Relaxed surfaces of Cu3Ca2Ba2O8 (I4/mmm)

Miller indices refer to the conventional cell with roughly a = 3.8 Å, c = 26.5 Å. A slab's termination, or an adsorbate's site, needn't be the most stable one. Unless it was free, the lattice is the bulk crystal's, which may come from another functional.

A (001) slab (4 Ba, 4 Ca, 6 Cu and 16 O atoms), relaxed in r2SCAN:
30
Lattice="5.4753 0 0 0 5.4753 0 0 0 26.5297" pbc="T T F"
O 0 0 7.936
O 2.738 2.738 7.936
Ba 2.738 0 8.148
Ba 0 2.738 8.148
Cu 0 0 9.909
Cu 2.738 2.738 9.909
O 1.369 1.369 10.164
O 4.106 1.369 10.164
O 1.369 4.106 10.164
O 4.106 4.106 10.164
Ca 2.738 0 11.656
Ca 0 2.738 11.656
Cu 0 0 13.265
O 1.369 1.369 13.265
O 4.106 1.369 13.265
Cu 2.738 2.738 13.265
O 1.369 4.106 13.265
O 4.106 4.106 13.265
Ca 2.738 0 14.874
Ca 0 2.738 14.874
O 1.369 1.369 16.365
O 4.106 1.369 16.365
O 1.369 4.106 16.365
O 4.106 4.106 16.365
Cu 0 0 16.621
Cu 2.738 2.738 16.621
Ba 2.738 0 18.381
Ba 0 2.738 18.381
O 0 0 18.593
O 2.738 2.738 18.593
